Relaxed surfaces of Ba3InScO5Cu2Te2 (Cmce)

Miller indices refer to the conventional cell with roughly a = 6.0 Å, b = 29.3 Å, c = 12.0 Å. A slab's termination, or an adsorbate's site, needn't be the most stable one. Unless it was free, the lattice is the bulk crystal's, which may come from another functional.

A (010) slab (12 Ba, 8 Cu, 4 In, 20 O, 4 Sc and 8 Te atoms), relaxed in r2SCAN with the first 24 atoms held:
56
Lattice="6.0287 0 0 0 12.0579 0 0 0 30.4003" pbc="T T F"
Ba 0 1.524 12.836
Ba 3.014 4.505 12.836
Ba 0 7.524 12.819
Ba 3.014 10.562 12.819
O 1.536 0.037 14.505
O 4.493 0.037 14.505
O 1.507 3.014 14.504
O 4.522 3.014 14.504
O 1.478 5.992 14.505
O 4.55 5.992 14.505
O 1.507 9.043 14.494
O 4.522 9.043 14.494
In 3.014 7.5 14.702
In 0 10.587 14.702
Sc 3.014 1.536 14.794
Sc 0 4.493 14.794
O 3.014 1.522 16.73
O 0 4.507 16.73
Ba 0 7.544 16.728
Ba 3.014 10.543 16.728
Ba 0 1.515 16.789
Ba 3.014 4.514 16.789
O 3.014 7.551 16.788
O 0 10.536 16.788
Te 3.014 4.565 7.665
Te 3.014 10.498 7.676
Cu 1.791 3.313 9.562
Cu 4.237 3.313 9.562
Cu 1.785 5.764 9.579
Cu 4.244 5.764 9.579
Cu 1.783 9.306 9.594
Cu 4.246 9.306 9.594
Cu 1.792 11.761 9.565
Cu 4.236 11.761 9.565
Te 3.014 1.509 10.956
Te 0 4.524 10.98
Te 3.014 7.532 11.014
Te 0 10.554 10.991
Sc 0 10.52 18.68
In 0 4.567 18.76
Sc 3.014 7.567 18.786
In 3.014 1.472 18.931
O 1.481 3.052 19.028
O 4.548 3.052 19.028
O 1.517 6.051 19.028
O 4.512 6.051 19.028
O 1.489 9.053 19.026
O 4.539 9.053 19.026
O 1.452 11.99 19.013
O 4.577 11.99 19.013
Ba 0 1.494 20.656
Ba 3.014 4.559 20.694
Ba 0 7.556 20.698
Ba 3.014 10.507 20.664
Te 3.014 1.498 22.187
Te 3.014 7.542 22.293

A (131) slab (36 Ba, 24 Cu, 12 In, 60 O, 12 Sc and 24 Te atoms), relaxed in r2SCAN with the first 74 atoms held:
168
Lattice="13.481 0 0 4.0441 16.6667 0 0 0 30.7343" pbc="T T F"
In 8.121 11.106 12.254
O 4.057 8.632 12.412
Ba 10.792 8.632 12.409
In 13.513 6.2 12.615
Ba 2.711 3.918 12.88
O 6.066 10.968 12.93
O 12.807 10.959 12.925
Te 12.136 14.988 12.851
Cu 10.111 0.012 13.016
Cu 7.414 16.655 13.003
O 4.718 5.708 13.094
O 11.459 5.699 13.089
Ba 14.814 12.748 13.139
Te 5.389 1.678 13.169
In 4.012 10.467 13.405
Ba 6.733 8.035 13.611
O 13.468 8.035 13.607
In 9.405 5.561 13.765
Ba 12.143 3.25 14.049
Te 8.092 14.309 14.016
O 8.783 10.284 14.141
O 15.457 10.3 14.112
Cu 10.106 16.008 14.196
Cu 16.847 16.008 14.196
O 7.368 5.05 14.281
O 14.176 5.033 14.31
Ba 10.799 12.087 14.331
Te 1.351 1.023 14.35
Sc 13.456 9.731 14.542
Ba 2.703 7.377 14.796
O 9.45 7.374 14.798
Sc 5.367 4.986 14.992
Ba 8.078 2.601 15.218
Te 4.04 13.657 15.192
O 4.718 9.659 15.288
O 11.459 9.65 15.283
O 10.111 4.391 15.447
Cu 6.066 15.346 15.361
Cu 12.807 15.37 15.374
Te 10.789 0.393 15.543
O 3.37 4.4 15.452
Ba 6.751 11.449 15.516
Sc 9.462 9.064 15.743
O 5.379 6.676 15.937
Ba 12.126 6.673 15.939
Sc 1.374 4.319 16.193
Ba 4.03 1.963 16.403
O 14.135 9.016 16.424
Te 13.478 13.027 16.384
O 7.461 9 16.453
Cu 8.767 14.708 16.538
Cu 15.507 14.708 16.538
O 6.046 3.766 16.593
O 12.853 3.75 16.623
Ba 2.686 10.8 16.685
Te 10.781 16.407 16.718
In 5.424 8.489 16.969
Ba 8.096 6.015 17.123
O 14.842 6.015 17.127
In 10.817 3.583 17.329
Ba 13.496 1.301 17.595
O 10.111 8.342 17.64
O 3.37 8.351 17.645
Te 9.44 12.371 17.565
Cu 4.718 14.038 17.718
Cu 11.459 14.062 17.731
O 2.022 3.091 17.809
O 8.763 3.082 17.804
Ba 12.118 10.132 17.854
Te 6.737 15.728 17.884
In 14.797 7.85 18.12
Ba 4.037 5.418 18.326
O 10.772 5.418 18.322
In 6.709 2.944 18.48
In 2.444 8.852 7.724
Ba 5.535 6.857 8.141
O 13.9 8.045 8.232
Te 8.095 4.376 8.259
Cu 6.159 2.798 8.751
O 7.246 8.657 8.776
Te 6.625 0.298 9.097
In 12.128 8.183 9.18
Ba 9.268 10.409 9.165
Ba 14.873 5.938 9.272
O 2.547 10.215 9.345
Te 3.968 3.746 9.411
O 3.468 7.415 9.543
O 10.125 7.735 9.54
O 4.373 12.569 9.486
Ba 13.238 14.568 9.46
Cu 8.284 2.233 9.709
O 11.417 13.05 9.659
Ba 5.37 10.108 10.04
Sc 16.101 12.028 9.981
Cu 2.211 2.084 10.098
O 11.927 9.954 10.175
Sc 8.052 7.593 10.279
Ba 10.706 5.259 10.437
Te 6.761 16.353 10.415
Cu 4.728 1.388 10.541
O 7.57 12.026 10.462
Te 13.429 3.051 10.638
O 14.116 12.507 10.589
O 12.816 6.91 10.74
Ba 9.382 13.975 10.673
O 6.093 6.951 10.756
Sc 12.133 11.709 10.997
Cu 11.674 1.368 11.291
Ba 14.833 9.179 11.347
Sc 4.088 6.928 11.438
O 8.272 9.161 11.434
Ba 5.438 13.346 11.518
Cu 7.315 0.621 11.622
Te 16.199 15.62 11.573
Ba 6.704 4.616 11.678
Cu 0.693 0.653 11.76
O 8.786 6.26 11.839
O 10.174 11.682 11.83
O 2.055 6.356 11.882
O 3.254 11.648 11.852
Te 9.423 2.311 11.954
Te 5.406 11.739 18.78
O 4.655 2.368 18.904
O 11.575 2.402 18.882
O 12.774 7.694 18.852
O 6.044 7.79 18.895
Cu 14.136 13.397 18.974
Ba 8.125 9.433 19.056
Cu 7.514 13.429 19.112
Ba 9.391 0.704 19.216
Te 16.155 15.096 19.161
O 6.557 4.889 19.301
Sc 10.741 7.121 19.296
Ba 13.477 4.871 19.387
Cu 3.155 12.681 19.443
Sc 2.696 2.341 19.737
O 2.013 7.139 19.994
O 8.736 7.098 19.978
Ba 5.447 0.075 20.061
O 0.713 1.543 20.146
Te 14.881 10.999 20.096
Cu 10.101 12.662 20.193
O 7.259 2.024 20.272
Ba 4.123 8.791 20.297
Te 12.112 14.364 20.319
Sc 6.777 6.457 20.456
O 2.902 4.096 20.559
Cu 12.618 11.966 20.637
Ba 9.459 3.942 20.694
Sc 12.209 2.022 20.753
Cu 6.545 11.816 21.025
O 3.412 1 21.075
O 10.456 1.481 21.248
O 4.704 6.315 21.194
O 11.361 6.635 21.192
Te 10.861 10.304 21.324
Ba 5.635 16.148 21.275
O 12.282 3.835 21.389
Ba 13.437 8.112 21.462
Ba 5.561 3.641 21.569
In 2.701 5.867 21.555
Te 8.205 13.752 21.637
O 7.583 5.393 21.958
Cu 8.67 11.252 21.984
O 14.41 6.005 22.503
Te 6.734 9.674 22.476
Ba 9.294 7.192 22.593
In 12.385 5.198 23.01

A (010) slab (12 Ba, 8 Cu, 4 In, 20 O, 4 Sc and 8 Te atoms), relaxed in r2SCAN with the first 20 atoms held:
56
Lattice="6.0287 0 0 0 12.0579 0 0 0 28.599" pbc="T T F"
Ba 0 1.524 12.836
Ba 3.014 4.505 12.836
Ba 0 7.524 12.819
Ba 3.014 10.562 12.819
O 1.536 0.037 14.505
O 4.493 0.037 14.505
O 1.507 3.014 14.504
O 4.522 3.014 14.504
O 1.478 5.992 14.505
O 4.55 5.992 14.505
O 1.507 9.043 14.494
O 4.522 9.043 14.494
In 3.014 7.5 14.702
In 0 10.587 14.702
Sc 3.014 1.536 14.794
Sc 0 4.493 14.794
O 3.014 1.522 16.73
O 0 4.507 16.73
Ba 0 7.544 16.728
Ba 3.014 10.543 16.728
Te 0 1.511 7.919
Te 3.014 4.518 7.919
Te 0 7.536 7.953
Te 3.014 10.551 7.953
Cu 1.503 0.02 9.428
Cu 4.526 0.02 9.428
Cu 1.507 3.014 9.419
Cu 4.522 3.014 9.419
Cu 1.511 6.009 9.428
Cu 4.517 6.009 9.428
Cu 1.507 9.043 9.447
Cu 4.522 9.043 9.447
Te 3.014 1.516 11.066
Te 0 4.513 11.066
Te 3.014 7.525 11.076
Te 0 10.562 11.076
Ba 0 1.569 16.678
Ba 3.014 4.46 16.678
O 3.014 7.672 16.809
O 0 10.415 16.809
Sc 3.014 7.59 18.725
Sc 0 10.497 18.725
In 3.014 1.445 18.857
In 0 4.584 18.857
O 1.507 3.014 18.97
O 4.522 3.014 18.97
O 1.567 6.147 19.048
O 4.461 6.147 19.048
O 1.447 11.94 19.048
O 4.582 11.94 19.048
O 1.507 9.043 19.228
O 4.522 9.043 19.228
Ba 0 1.548 20.553
Ba 3.014 4.481 20.553
Ba 0 7.501 20.668
Ba 3.014 10.586 20.668

A (021) slab (24 Ba, 16 Cu, 8 In, 40 O, 8 Sc and 16 Te atoms), relaxed in r2SCAN with the first 62 atoms held:
112
Lattice="6.0287 0 0 -3.0144 18.9143 0 0 0 34.7358" pbc="T T F"
Te 0 12.918 12.544
Sc 3.014 8.107 12.653
Cu -1.517 15.071 12.723
Cu 1.517 15.071 12.723
Sc 0 3.121 12.793
Te 0 17.224 12.902
O 1.507 9.272 13.608
O 4.522 9.272 13.608
Ba 3.014 11.508 13.693
Ba 0 6.556 13.91
O 3.014 6.606 13.877
Ba 3.014 1.62 14.05
O 1.478 3.853 14.131
O 4.55 3.853 14.131
Sc 0 9.992 14.932
Te 3.014 14.817 14.883
Cu -1.507 16.982 15.054
Cu 1.507 16.982 15.054
Te 0 0.227 15.219
In 3.014 4.967 15.168
O -1.478 11.17 15.902
O 1.478 11.17 15.902
Ba 0 13.446 16.008
O 0 8.509 16.177
Ba 3.014 8.468 16.22
Ba 0 3.531 16.387
O 1.507 5.791 16.489
O 4.522 5.791 16.489
In 3.014 11.98 17.19
Te 0 16.745 17.213
Cu 1.517 0 17.368
Cu 4.512 0 17.368
Te 3.014 2.17 17.523
In 0 6.934 17.546
O -1.507 13.124 18.247
O 1.507 13.124 18.247
Ba 3.014 15.383 18.349
Ba 0 10.446 18.516
O 3.014 10.405 18.559
Ba 3.014 5.468 18.728
O 1.536 7.744 18.834
O 4.493 7.744 18.834
Te 3.014 18.687 19.516
In 0 13.948 19.568
Cu 1.507 1.932 19.682
Cu 4.522 1.932 19.682
Sc 3.014 8.922 19.804
Te 0 4.097 19.852
O -1.536 15.061 20.605
O 1.536 15.061 20.605
Ba 0 17.295 20.686
Ba 3.014 12.358 20.826
O 0 12.308 20.859
Ba 0 7.406 21.043
O -1.507 9.642 21.128
O 1.507 9.642 21.128
Te 3.014 1.69 21.834
Sc 3.014 15.794 21.943
Cu 1.498 3.843 22.013
Cu 4.531 3.843 22.013
Sc 0 10.807 22.083
Te 3.014 5.997 22.192
In 3.014 4.413 7.893
O 1.571 5.575 9.056
O 4.457 5.575 9.056
Ba 3.014 7.615 9.062
Ba 0 17.29 9.07
Ba 0 2.472 9.38
O 3.014 2.963 9.452
O 1.585 0.184 9.694
O 4.444 0.184 9.694
Te 3.014 11.011 9.992
In 0 6.209 10.26
Te 3.014 15.336 10.393
Sc 3.014 1.346 10.525
Cu -1.797 13.127 10.817
Cu 1.797 13.127 10.817
O 1.526 7.475 11.273
O 4.503 7.475 11.273
Ba 0 9.607 11.4
Ba 3.014 4.674 11.496
O 0 4.661 11.626
Ba 3.014 18.607 11.628
O 1.484 1.977 11.92
O 4.545 1.977 11.92
O -1.533 16.947 22.815
O 1.533 16.947 22.815
Ba 0 0.309 23.142
O 3.014 14.264 23.143
Ba 0 14.196 23.244
Ba 3.014 9.382 23.347
O -1.476 11.476 23.434
O 1.476 11.476 23.434
Te 0 3.663 24.197
Sc 0 17.601 24.216
Cu 1.621 5.696 24.451
Cu 4.408 5.696 24.451
Te 0 7.815 24.501
In 3.014 12.66 24.514
O -1.424 18.757 25.035
O 1.424 18.757 25.035
O 0 15.997 25.322
Ba 3.014 16.366 25.306
Ba 3.014 1.649 25.735
O -1.445 13.413 25.661
O 1.445 13.413 25.661
Ba 0 11.218 25.755
Cu 1.812 7.635 26.228
Cu 4.217 7.635 26.228
Te 3.014 5.367 26.601
In 0 14.485 26.757
Te 3.014 9.732 27.022

A (150) slab (36 Ba, 24 Cu, 12 In, 60 O, 12 Sc and 24 Te atoms), relaxed in r2SCAN with the first 72 atoms held:
168
Lattice="12.0579 0 0 0 20.9646 0 0 0 29.2344" pbc="T T F"
O 9.043 16.383 12.047
O 12.021 16.404 12.027
In 10.587 10.136 12.091
O 3.014 16.391 12.055
O 6.066 16.362 12.067
Sc 4.493 10.2 12.157
Ba 1.496 18.639 12.212
Ba 7.553 18.627 12.199
Ba 4.505 6.672 12.844
Ba 10.562 6.66 12.832
Sc 7.565 15.099 12.887
O 0.037 8.895 13.017
O 3.014 8.915 12.997
O 5.992 8.936 12.977
O 9.043 8.908 12.989
In 1.471 15.163 12.953
O 4.507 11.546 13.549
Ba 7.544 11.545 13.548
Te 4.526 19.871 13.487
Te 10.547 19.891 13.507
Cu 0 1.09 13.563
Cu 3.014 1.074 13.56
Cu 6.029 1.077 13.576
Cu 9.043 1.093 13.579
Te 4.518 3.241 13.632
Ba 1.515 11.587 13.591
O 10.536 11.586 13.591
Te 10.555 3.26 13.653
O 6.066 14.237 14.122
O 9.043 14.216 14.143
In 7.5 7.969 14.186
O 3.014 14.224 14.15
O 12.021 14.195 14.163
Sc 1.536 8.033 14.252
Ba 4.533 16.472 14.307
Ba 10.534 16.46 14.295
Ba 1.524 4.505 14.94
Ba 7.524 4.493 14.928
Sc 10.522 12.932 14.982
In 4.558 12.996 15.049
O 3.014 6.748 15.092
O 5.992 6.728 15.112
O 9.043 6.741 15.084
O 0.037 6.769 15.072
O 1.522 9.379 15.644
Ba 10.543 9.378 15.643
Te 1.503 17.704 15.582
Te 7.54 17.724 15.602
Te 1.511 1.074 15.728
Te 7.532 1.093 15.748
Ba 4.514 9.42 15.687
O 7.551 9.419 15.686
Cu 0 19.874 15.671
Cu 3.014 19.872 15.655
Cu 6.029 19.888 15.658
Cu 9.043 19.891 15.675
O 9.043 12.049 16.238
O 3.014 12.056 16.245
O 12.021 12.07 16.218
In 10.587 5.802 16.281
Sc 4.493 5.866 16.347
O 6.066 12.028 16.258
Ba 1.496 14.305 16.402
Ba 7.553 14.293 16.39
Ba 4.505 2.338 17.035
Ba 10.562 2.326 17.023
In 1.471 10.829 17.144
Sc 7.565 10.765 17.078
O 0.037 4.561 17.207
O 3.014 4.581 17.187
O 5.992 4.602 17.167
O 9.043 4.574 17.18
In 10.607 14.449 7.801
Sc 4.451 14.124 8.206
O 5.927 13.007 8.637
Ba 4.495 10.821 8.733
Ba 10.563 11.155 8.671
O 3.03 12.956 8.69
O 9.082 13.172 8.946
O 12.049 13.175 9.04
Te 4.542 3.094 9.076
Te 10.531 3.187 9.083
Te 4.531 7.468 9.219
Te 10.556 7.593 9.25
O 4.45 15.588 9.38
O 10.522 15.808 9.488
Ba 7.688 16.426 9.489
Ba 1.391 16.465 9.511
Cu 3.315 5.249 9.788
Cu 5.743 5.255 9.793
Cu 11.76 5.342 9.789
Cu 9.337 5.355 9.794
Ba 4.536 20.434 9.856
Ba 10.553 20.494 9.852
In 7.501 12.364 9.989
O 6.056 18.433 10.02
Sc 1.5 12.4 10.065
O 3.019 18.453 10.054
O 9.107 18.51 10.147
O 11.991 18.511 10.154
Ba 7.547 8.766 10.742
Ba 1.519 8.765 10.764
O 3.049 10.936 10.804
O 0.081 10.978 10.807
O 6.008 10.974 10.807
O 9.026 10.959 10.821
In 4.545 17.218 10.757
Sc 10.54 17.271 10.785
Cu 3.193 3.164 11.321
Cu 5.856 3.17 11.333
Cu 9.217 3.21 11.339
Cu 11.881 3.198 11.323
Ba 10.539 13.84 11.339
Te 1.499 1.154 11.377
Te 7.548 1.162 11.398
Te 1.512 5.323 11.545
Te 7.534 5.343 11.563
O 1.64 13.604 11.567
O 7.428 13.672 11.584
Ba 4.509 13.818 11.678
Ba 7.549 7.147 17.557
O 4.63 7.293 17.651
O 10.418 7.361 17.667
Te 4.524 15.622 17.671
Te 10.546 15.642 17.69
Te 4.51 19.802 17.837
Ba 1.519 7.125 17.895
Cu 0.177 17.766 17.911
Cu 2.841 17.755 17.895
Cu 6.202 17.795 17.901
Cu 8.865 17.8 17.914
Te 10.559 19.81 17.858
Sc 1.517 3.694 18.449
O 3.032 10.006 18.414
O 6.05 9.99 18.427
O 9.009 10.029 18.431
O 11.977 9.986 18.427
In 7.513 3.746 18.477
Ba 4.511 12.198 18.493
Ba 10.539 12.2 18.47
O 0.066 2.453 19.08
O 2.951 2.454 19.087
O 6.002 2.532 19.215
O 9.039 2.512 19.18
In 4.557 8.6 19.245
Sc 10.558 8.565 19.17
Ba 1.505 0.471 19.382
Ba 7.522 0.531 19.378
Cu 0.298 15.623 19.446
Cu 2.721 15.609 19.44
Cu 6.315 15.709 19.442
Cu 8.743 15.715 19.446
Ba 4.37 4.539 19.745
Ba 10.667 4.5 19.724
O 1.536 5.157 19.747
O 7.608 5.377 19.854
Te 1.502 13.372 19.984
Te 7.527 13.497 20.016
O 0.009 7.789 20.194
Te 1.527 17.778 20.152
Te 7.516 17.871 20.158
O 2.976 7.793 20.288
O 9.028 8.009 20.544
Ba 7.563 10.143 20.502
O 6.131 7.958 20.597
Ba 1.495 9.81 20.563
Sc 7.606 6.841 21.028
In 1.451 6.516 21.433
